Relaxed structures from a DFT study of one added water molecule (whole or as two hydroxyls) in amorphous In-Ga-Zn oxide (In:Ga:Zn = 2:1:3)

They can include metastable forms and reference structures, such as a clean host or a free molecule. Learned potentials proposed many of the starting structures, and made any amorphous part.

A periodic cell (Ga12H2In24O91Zn36), relaxed in r2SCAN:
165
Lattice="12.759 0 0 0 12.759 0 0 0 12.759" pbc="T T T"
Zn 4.533 3.466 0.117
O 3.157 2.103 0.197
O 9.976 3.59 0.337
Zn 9.149 0.233 0.391
O 5.615 0.494 0.388
Zn 10.518 5.494 0.628
Ga 12.003 9.166 0.612
Zn 1.224 11.561 0.596
Ga 8.262 3.25 0.706
O 3.343 4.923 0.659
Zn 11.568 2.603 0.784
O 10.796 10.555 0.907
Zn 6.481 11.512 0.978
In 1.258 4.993 1.109
O 0.868 9.756 1.107
O 6.024 7.039 1.195
O 5.326 9.955 1.308
Zn 2.229 8.502 1.371
Zn 1.731 1.876 1.517
O 12.043 4.622 1.54
O 11.372 7.689 1.46
Zn 6.364 5.215 1.695
Zn 9.418 7.956 1.743
O 1.059 0.144 1.919
O 5.35 3.444 1.924
O 9.109 6.071 1.859
O 1.573 6.801 2.196
O 9.04 12.445 2.214
In 5.776 1.371 2.341
O 7.977 2.392 2.345
Zn 5.687 8.408 2.487
Ga 10.055 10.969 2.554
O 11.435 1.966 2.714
O 1.636 3.54 2.669
Zn 4.29 10.785 2.667
O 5.857 12.014 2.9
O 3.671 1.416 2.995
Zn 9.616 1.359 2.98
Zn 12.477 7.343 2.971
O 3.482 8.613 2.974
O 9.155 9.419 2.961
In 3.657 3.6 3.174
Zn 12.601 0.469 3.357
In 11.763 4.014 3.512
Ga 2.915 6.889 3.45
O 7.101 4.996 3.614
Ga 8.838 5.694 3.584
O 4.153 5.604 3.756
O 2.87 11.216 3.764
O 11.251 11.614 3.873
O 0.233 8.935 3.995
Ga 2.886 0.253 4.184
O 12.289 5.924 4.197
O 6.419 8.196 4.253
O 6.266 1.542 4.396
In 7.825 3.004 4.536
O 9.678 4.242 4.451
Zn 5.952 6.299 4.455
O 1.283 0.935 4.826
O 9.208 6.954 4.836
In 2.145 9.488 4.769
In 8.434 8.899 4.897
Ga 11.956 10.106 4.914
O 9.342 1.386 4.957
In 6.197 12.2 4.968
O 2.317 7.214 5.163
O 8.005 11.098 5.162
O 12.31 3.236 5.301
O 3.52 3.363 5.334
In 9.794 12.102 5.613
O 4.107 0.147 5.667
In 1.496 3.044 5.772
O 10.376 9.85 5.807
In 0.47 6.434 5.943
O 0.56 10.899 5.856
Zn 10.858 2.184 5.962
Zn 3.533 5.627 6.004
In 5.071 2.082 6.106
Zn 9.9 5.658 6.124
O 6.722 3.385 6.277
O 5.305 6.372 6.304
O 5.525 10.417 6.286
Zn 0.65 0.036 6.514
Zn 5.703 8.373 6.519
O 11.439 0.309 6.563
O 2.809 9.637 6.727
O 1.864 5.027 6.861
O 7.714 8.643 6.938
O 6.676 0.182 7.026
O 12.708 8.242 7.025
O 11.522 5.779 7.088
Zn 6.611 5.058 7.172
In 3.877 11.353 7.222
In 7.372 10.845 7.291
O 0.933 2.081 7.541
O 8.512 5.485 7.558
O 10.595 2.744 7.787
Zn 10.395 9.815 7.821
In 0.964 9.943 7.759
O 9.331 11.519 7.751
O 2.038 12.231 7.996
O 4.548 1.941 8.122
Ga 11.709 7.201 8.208
Zn 8.246 7.321 8.325
Zn 6.843 1.493 8.43
Zn 9.137 3.813 8.477
O 5.234 8.197 8.544
In 10.89 0.011 8.587
In 2.56 1.462 8.708
Ga 12.226 2.77 8.658
O 11.909 10.817 8.669
O 5.528 5.05 8.811
O 10.148 8.063 8.751
Zn 1.76 5.014 8.914
O 7.499 3.094 9.269
Ga 4.727 6.637 9.314
O 7.142 10.296 9.261
O 4.308 11.095 9.326
Zn 4.619 3.41 9.419
O 0.11 6.837 9.529
O 0.158 4.124 9.581
Ga 5.456 9.674 9.638
O 12.184 1.215 9.675
O 2.937 6.427 9.747
O 1.622 9.626 9.722
O 2.712 3.396 9.765
H 5.643 12.47 9.829
O 9.303 0.638 9.853
O 6.436 0.247 10.048
O 9.982 3.62 10.328
O 7.933 6.776 10.292
In 8.235 11.667 10.313
In 2.315 11.453 10.368
O 2.722 0.717 10.636
In 6.922 4.693 10.622
Zn 11.823 10.559 10.64
O 9.836 10.268 10.695
Zn 12.337 5.401 10.839
H 10.1 4.384 10.946
In 9.939 7.811 10.901
In 1.159 7.98 10.888
Ga 9.652 1.986 11.104
O 5.332 6.286 11.12
O 5.425 3.163 11.195
Zn 2.036 2.604 11.393
O 5.654 9.195 11.378
O 10.655 5.966 11.518
O 11.979 8.765 11.54
O 0.394 11.723 11.498
Zn 12.535 0.795 11.555
Zn 6.322 1.479 11.577
In 3.354 6.211 11.864
O 1.128 6.004 11.983
In 6.792 7.56 12.068
O 8.123 1.795 12.233
O 10.717 1.031 12.325
O 2.857 8.228 12.282
O 3.094 11.319 12.42
Zn 3.76 0.371 12.455
Zn 4.183 9.709 12.476
O 7.936 11.575 12.452
O 0.494 2.376 12.555
O 8.724 8.305 12.627
Zn 9.242 10.168 12.568
O 7.251 4.608 12.754

A periodic cell (Ga12H2In24O91Zn36), relaxed in HSE06:
165
Lattice="12.759 0 0 0 12.759 0 0 0 12.759" pbc="T T T"
Zn 4.521 3.467 0.13
O 3.166 2.087 0.179
Zn 9.155 0.222 0.386
O 5.619 0.505 0.405
O 9.986 3.583 0.372
O 3.332 4.937 0.603
Zn 10.525 5.479 0.648
Ga 11.986 9.171 0.628
Zn 1.219 11.553 0.585
Ga 8.275 3.232 0.707
Zn 11.58 2.594 0.782
O 10.777 10.548 0.923
Zn 6.481 11.523 0.993
In 1.273 5.009 1.11
O 0.862 9.745 1.082
O 6.065 7.044 1.181
O 5.32 9.966 1.312
Zn 2.221 8.491 1.365
Zn 1.739 1.874 1.496
O 11.369 7.702 1.484
O 12.069 4.623 1.552
Zn 6.386 5.212 1.687
Zn 9.414 7.961 1.736
O 1.053 0.146 1.9
O 5.327 3.446 1.942
O 9.114 6.077 1.87
O 1.577 6.799 2.203
O 9.045 12.453 2.211
O 7.969 2.394 2.349
In 5.757 1.374 2.354
Zn 5.704 8.407 2.469
O 1.672 3.543 2.628
Ga 10.033 10.968 2.563
O 11.434 1.972 2.715
Zn 4.299 10.781 2.695
O 5.853 12.02 2.921
O 3.673 1.406 3.007
Zn 9.615 1.362 2.99
Zn 12.481 7.344 2.986
O 3.479 8.613 2.965
O 9.131 9.422 2.962
In 3.655 3.587 3.201
Zn 12.615 0.484 3.348
In 11.755 4.019 3.512
Ga 2.909 6.906 3.46
O 7.098 5.002 3.614
Ga 8.83 5.696 3.587
O 4.117 5.6 3.797
O 2.872 11.214 3.788
O 11.229 11.61 3.881
O 0.227 8.954 3.994
Ga 2.9 0.25 4.205
O 12.298 5.917 4.208
O 6.424 8.193 4.244
O 6.266 1.544 4.396
O 9.672 4.244 4.443
In 7.82 3.004 4.528
Zn 5.945 6.301 4.462
O 1.292 0.923 4.833
O 9.193 6.958 4.835
In 2.122 9.502 4.774
In 8.428 8.901 4.898
Ga 11.942 10.112 4.917
O 9.337 1.39 4.96
In 6.209 12.212 4.978
O 2.296 7.241 5.162
O 8.007 11.107 5.164
O 12.327 3.213 5.271
O 3.505 3.311 5.333
In 9.79 12.108 5.614
O 4.125 0.138 5.678
In 1.493 3.036 5.786
O 10.368 9.839 5.803
In 0.466 6.437 5.947
O 0.541 10.89 5.871
Zn 10.858 2.189 5.965
Zn 3.525 5.667 5.989
In 5.078 2.076 6.106
Zn 9.895 5.671 6.125
O 6.715 3.386 6.255
O 5.31 6.373 6.314
O 5.532 10.428 6.302
Zn 0.643 0.029 6.513
Zn 5.722 8.375 6.534
O 11.427 0.313 6.572
O 2.792 9.651 6.72
O 1.864 5.03 6.833
O 7.724 8.659 6.941
O 6.702 0.193 7.019
O 12.72 8.237 7.038
O 11.521 5.808 7.083
Zn 6.614 5.04 7.184
In 3.874 11.341 7.219
In 7.377 10.858 7.287
O 0.946 2.083 7.551
O 8.512 5.492 7.561
O 9.335 11.52 7.725
O 10.61 2.791 7.772
Zn 10.39 9.815 7.818
In 0.961 9.936 7.762
O 2.05 12.235 7.981
O 4.554 1.94 8.112
Ga 11.714 7.21 8.217
Zn 8.263 7.321 8.33
Zn 6.864 1.492 8.442
Zn 9.15 3.828 8.498
O 5.244 8.193 8.555
In 10.881 12.75 8.582
In 2.58 1.447 8.692
Ga 12.228 2.769 8.654
O 11.907 10.816 8.661
O 5.539 5.045 8.825
O 10.152 8.061 8.778
Zn 1.785 4.981 8.893
O 7.505 3.112 9.28
Ga 4.74 6.63 9.313
O 7.127 10.336 9.252
O 4.292 11.078 9.316
Zn 4.623 3.4 9.423
O 0.16 4.14 9.549
O 0.086 6.873 9.561
Ga 5.459 9.679 9.632
O 12.143 1.216 9.662
O 2.715 3.366 9.747
O 2.954 6.397 9.723
O 1.597 9.631 9.73
O 9.285 0.631 9.827
H 5.643 12.484 9.833
O 6.429 0.258 10.057
O 10.004 3.601 10.344
O 7.934 6.762 10.309
In 8.221 11.676 10.326
In 2.312 11.445 10.366
O 2.719 0.699 10.611
In 6.907 4.691 10.637
Zn 11.817 10.559 10.633
O 9.832 10.322 10.679
Zn 12.355 5.4 10.834
In 9.946 7.761 10.913
In 1.122 8.007 10.918
H 10.112 4.353 10.969
Ga 9.654 1.961 11.082
O 5.329 6.295 11.121
O 5.423 3.164 11.202
Zn 2.045 2.576 11.382
O 5.662 9.194 11.368
Zn 12.524 0.79 11.538
O 10.666 5.94 11.532
O 0.395 11.723 11.487
Zn 6.331 1.489 11.591
O 11.946 8.772 11.558
In 3.337 6.226 11.827
O 1.123 6.031 11.99
In 6.795 7.567 12.052
O 8.139 1.789 12.227
O 10.711 1.024 12.309
O 2.85 8.232 12.268
Zn 3.772 0.358 12.445
O 3.096 11.314 12.4
O 0.493 2.364 12.534
Zn 4.192 9.706 12.471
Zn 9.253 10.164 12.539
O 7.934 11.569 12.454
O 8.734 8.303 12.603
O 7.252 4.575 12.756

A periodic cell (Ga12H2In24O91Zn36), relaxed in r2SCAN:
165
Lattice="12.759 0 0 0 12.759 0 0 0 12.759" pbc="T T T"
O 3.288 2.109 0.141
Zn 4.681 3.47 0.102
O 10.036 3.579 0.07
O 7.319 4.66 0.171
Zn 9.259 0.251 0.44
O 5.652 0.479 0.461
Zn 10.598 5.493 0.505
O 3.419 4.898 0.592
Ga 12.091 9.218 0.627
Zn 1.303 11.588 0.572
Zn 11.635 2.623 0.765
Ga 8.373 3.324 0.817
O 10.898 10.612 0.939
In 1.313 4.951 1.046
Zn 6.512 11.492 0.963
O 0.978 9.775 1.094
O 6.052 7.086 1.218
Zn 2.286 8.461 1.342
O 5.332 9.941 1.282
O 11.462 7.729 1.44
Zn 1.863 1.871 1.482
O 12.072 4.59 1.497
Zn 9.518 7.928 1.749
Zn 6.355 5.263 1.76
O 1.141 0.158 1.911
O 9.295 6.018 1.87
O 5.414 3.412 1.964
O 1.619 6.761 2.155
O 9.124 12.472 2.274
In 5.762 1.323 2.381
O 8.181 2.515 2.459
Zn 5.713 8.434 2.518
O 1.712 3.548 2.645
Zn 4.28 10.763 2.631
Ga 10.12 10.981 2.583
O 11.497 1.991 2.696
O 5.859 11.952 2.904
O 3.674 1.399 2.979
Zn 12.525 7.322 2.951
O 3.507 8.581 2.974
O 9.245 9.411 2.964
Zn 9.704 1.361 3.063
In 3.72 3.587 3.197
Zn 12.648 0.476 3.322
Ga 2.951 6.842 3.419
In 11.788 4.026 3.499
O 7.166 5.056 3.614
Ga 8.915 5.7 3.585
O 4.219 5.594 3.753
O 2.881 11.183 3.758
O 11.314 11.632 3.903
O 0.24 8.933 3.968
Ga 2.877 0.227 4.149
O 12.322 5.922 4.189
O 6.477 8.192 4.261
O 6.353 1.463 4.407
In 7.859 3.029 4.535
O 9.73 4.261 4.505
Zn 5.995 6.305 4.485
In 2.153 9.429 4.722
O 1.29 0.924 4.806
O 9.294 6.97 4.826
In 8.497 8.896 4.886
Ga 11.991 10.097 4.928
In 6.202 12.099 4.944
O 9.395 1.415 5.036
O 2.329 7.162 5.124
O 8.067 11.099 5.171
O 3.581 3.302 5.343
O 12.351 3.261 5.296
O 4.096 0.12 5.626
In 9.859 12.126 5.643
In 1.548 3.039 5.701
O 10.415 9.879 5.835
In 0.494 6.404 5.949
O 0.601 10.886 5.858
Zn 10.92 2.217 6.021
Zn 3.55 5.648 6.016
In 5.148 2.009 6.133
O 6.624 3.482 6.136
Zn 9.962 5.668 6.12
O 5.554 10.33 6.237
O 5.318 6.369 6.341
Zn 0.671 0.019 6.499
Zn 5.744 8.348 6.527
O 11.491 0.346 6.616
O 2.8 9.532 6.687
O 1.901 5.011 6.853
O 7.777 8.61 6.921
O 6.524 0.047 7.016
O 12.729 8.246 6.986
Zn 6.655 5.079 7.138
O 11.561 5.781 7.124
In 3.831 11.261 7.062
In 7.445 10.778 7.262
H 7.609 1.476 7.527
O 1.007 2.122 7.488
O 8.547 5.469 7.542
In 0.98 9.927 7.758
O 9.365 11.602 7.761
O 10.725 2.789 7.873
Zn 10.431 9.877 7.851
O 2.055 12.208 7.963
O 4.561 1.814 8.167
O 7.905 2.095 8.227
Ga 11.765 7.228 8.216
Zn 8.313 7.332 8.343
Zn 9.16 3.79 8.379
Ga 12.379 2.783 8.646
O 5.356 8.174 8.567
In 10.934 0.08 8.651
In 2.533 1.459 8.701
O 10.213 8.106 8.743
O 11.951 10.852 8.691
Zn 5.618 0.213 8.755
H 8.369 1.525 8.898
Zn 1.859 5.018 8.914
O 5.837 4.962 8.924
O 4.407 11.15 9.129
O 7.251 10.306 9.242
Ga 4.946 6.575 9.338
Zn 4.773 3.355 9.469
O 0.249 6.861 9.475
O 12.398 1.204 9.633
O 0.259 4.119 9.638
Ga 5.547 9.725 9.586
O 2.843 3.382 9.737
O 3.145 6.324 9.685
O 1.724 9.621 9.697
O 9.409 0.738 9.978
O 8.847 3.637 10.272
O 7.998 6.932 10.321
In 2.332 11.475 10.323
O 6.502 0.121 10.362
In 8.243 11.741 10.388
O 2.819 0.708 10.597
O 9.865 10.307 10.724
Zn 11.846 10.629 10.661
In 7.194 4.829 10.812
Zn 12.35 5.45 10.785
In 9.953 7.925 10.902
In 1.176 8.02 10.918
O 5.678 3.211 11.188
O 5.458 6.322 11.172
Ga 9.569 2.225 11.269
O 5.684 9.291 11.343
Zn 2.135 2.633 11.379
Zn 12.571 0.85 11.548
O 10.769 6.145 11.495
O 12.055 8.852 11.546
O 0.444 11.771 11.493
Zn 6.436 1.467 11.654
In 3.422 6.202 11.807
O 1.196 6.008 11.939
In 6.813 7.7 12.115
O 2.913 8.216 12.249
O 10.778 1.115 12.317
Zn 3.882 0.365 12.371
Zn 4.194 9.727 12.439
O 3.136 11.338 12.357
O 8.152 1.787 12.478
O 0.606 2.42 12.557
Zn 9.333 10.196 12.626
O 8.036 11.579 12.551
O 8.763 8.351 12.689

A periodic cell (Ga12H2In24O91Zn36), relaxed in HSE06:
165
Lattice="12.759 0 0 0 12.759 0 0 0 12.759" pbc="T T T"
O 3.296 2.089 0.125
Zn 4.667 3.469 0.116
O 10.05 3.577 0.061
O 7.326 4.639 0.173
Zn 9.259 0.246 0.444
O 5.647 0.48 0.477
O 3.407 4.908 0.537
Zn 10.605 5.487 0.512
Ga 12.075 9.223 0.643
Zn 1.293 11.579 0.56
Zn 11.647 2.626 0.76
Ga 8.398 3.323 0.819
In 1.326 4.97 1.045
O 10.878 10.605 0.954
Zn 6.506 11.497 0.977
O 0.97 9.766 1.079
O 6.085 7.085 1.205
Zn 2.279 8.453 1.333
O 5.321 9.947 1.282
Zn 1.869 1.871 1.465
O 12.093 4.594 1.505
O 11.456 7.742 1.464
Zn 9.511 7.928 1.746
Zn 6.383 5.258 1.757
O 1.125 0.163 1.884
O 9.3 6.016 1.88
O 5.389 3.402 1.986
O 1.625 6.762 2.162
O 9.133 12.481 2.279
In 5.694 1.304 2.393
O 8.235 2.561 2.473
Zn 5.735 8.432 2.497
O 1.745 3.558 2.605
Ga 10.102 10.981 2.594
O 11.508 2.004 2.694
Zn 4.274 10.742 2.658
O 5.837 11.946 2.926
O 3.646 1.387 2.991
Zn 12.53 7.326 2.964
O 3.501 8.587 2.969
O 9.222 9.415 2.966
Zn 9.718 1.367 3.071
In 3.714 3.582 3.226
Zn 12.664 0.492 3.315
Ga 2.943 6.863 3.43
In 11.787 4.033 3.499
O 7.162 5.064 3.618
Ga 8.911 5.695 3.589
O 4.178 5.594 3.802
O 2.867 11.181 3.778
O 11.295 11.629 3.912
O 0.232 8.949 3.974
Ga 2.881 0.22 4.179
O 12.342 5.914 4.194
O 6.482 8.192 4.25
O 6.35 1.459 4.39
In 7.858 3.022 4.524
O 9.732 4.268 4.51
Zn 5.987 6.311 4.488
In 2.128 9.447 4.73
O 1.291 0.91 4.819
O 9.282 6.973 4.821
In 8.494 8.895 4.885
Ga 11.976 10.104 4.932
O 9.397 1.415 5.038
In 6.215 12.102 4.95
O 2.308 7.197 5.125
O 8.072 11.105 5.173
O 3.567 3.228 5.336
O 12.372 3.241 5.269
O 4.112 0.104 5.636
In 9.857 12.133 5.645
In 1.549 3.033 5.721
O 10.406 9.872 5.832
O 0.58 10.879 5.875
Zn 10.924 2.225 6.024
Zn 3.538 5.728 6.016
In 0.488 6.412 5.952
In 5.158 1.993 6.129
O 6.623 3.467 6.116
Zn 9.956 5.673 6.12
O 5.564 10.338 6.246
O 5.33 6.374 6.35
Zn 0.659 0.012 6.505
Zn 5.771 8.353 6.542
O 11.478 0.351 6.629
O 2.785 9.55 6.681
O 1.909 5.022 6.825
O 7.792 8.623 6.923
O 6.54 0.053 7.008
O 12.74 8.246 6.997
Zn 6.654 5.052 7.14
O 11.562 5.812 7.115
In 3.836 11.251 7.062
In 7.454 10.785 7.255
H 7.615 1.456 7.527
O 1.022 2.13 7.505
O 8.544 5.466 7.541
O 9.369 11.601 7.741
In 0.977 9.924 7.761
Zn 10.429 9.875 7.845
O 10.745 2.843 7.855
O 2.065 12.211 7.955
O 4.575 1.805 8.158
O 7.932 2.075 8.213
Ga 11.772 7.238 8.224
Zn 8.332 7.321 8.343
Zn 9.164 3.788 8.395
Ga 12.381 2.785 8.649
O 5.368 8.169 8.578
In 10.922 0.064 8.65
In 2.56 1.447 8.681
O 11.945 10.853 8.691
Zn 5.631 0.199 8.755
O 10.217 8.102 8.76
H 8.383 1.511 8.891
Zn 1.885 4.986 8.897
O 5.854 4.954 8.934
O 4.415 11.145 9.113
O 7.241 10.344 9.23
Ga 4.968 6.566 9.34
Zn 4.783 3.344 9.476
O 0.24 6.899 9.496
O 12.354 1.212 9.625
O 0.262 4.137 9.614
Ga 5.554 9.728 9.577
O 2.851 3.355 9.72
O 3.171 6.293 9.663
O 1.706 9.632 9.701
O 9.403 0.724 9.975
O 8.829 3.623 10.282
O 7.999 6.918 10.334
In 2.305 11.479 10.321
O 6.502 0.13 10.372
In 8.231 11.746 10.405
O 2.809 0.696 10.572
O 9.848 10.313 10.72
Zn 11.831 10.622 10.659
In 7.187 4.817 10.827
Zn 12.371 5.466 10.781
In 9.948 7.905 10.909
In 1.151 8.048 10.94
O 5.678 3.211 11.199
O 5.457 6.323 11.173
Ga 9.564 2.214 11.271
O 5.692 9.282 11.33
Zn 2.144 2.609 11.369
Zn 12.554 0.852 11.536
O 10.782 6.149 11.502
O 0.432 11.773 11.482
O 12.038 8.859 11.564
Zn 6.447 1.471 11.671
In 3.41 6.217 11.774
O 1.195 6.037 11.947
In 6.815 7.696 12.099
O 2.907 8.22 12.235
O 10.769 1.116 12.312
O 3.131 11.331 12.33
Zn 3.889 0.35 12.351
Zn 4.203 9.727 12.425
O 8.16 1.787 12.491
O 0.605 2.413 12.536
Zn 9.328 10.189 12.616
O 8.033 11.575 12.559
O 8.761 8.345 12.677
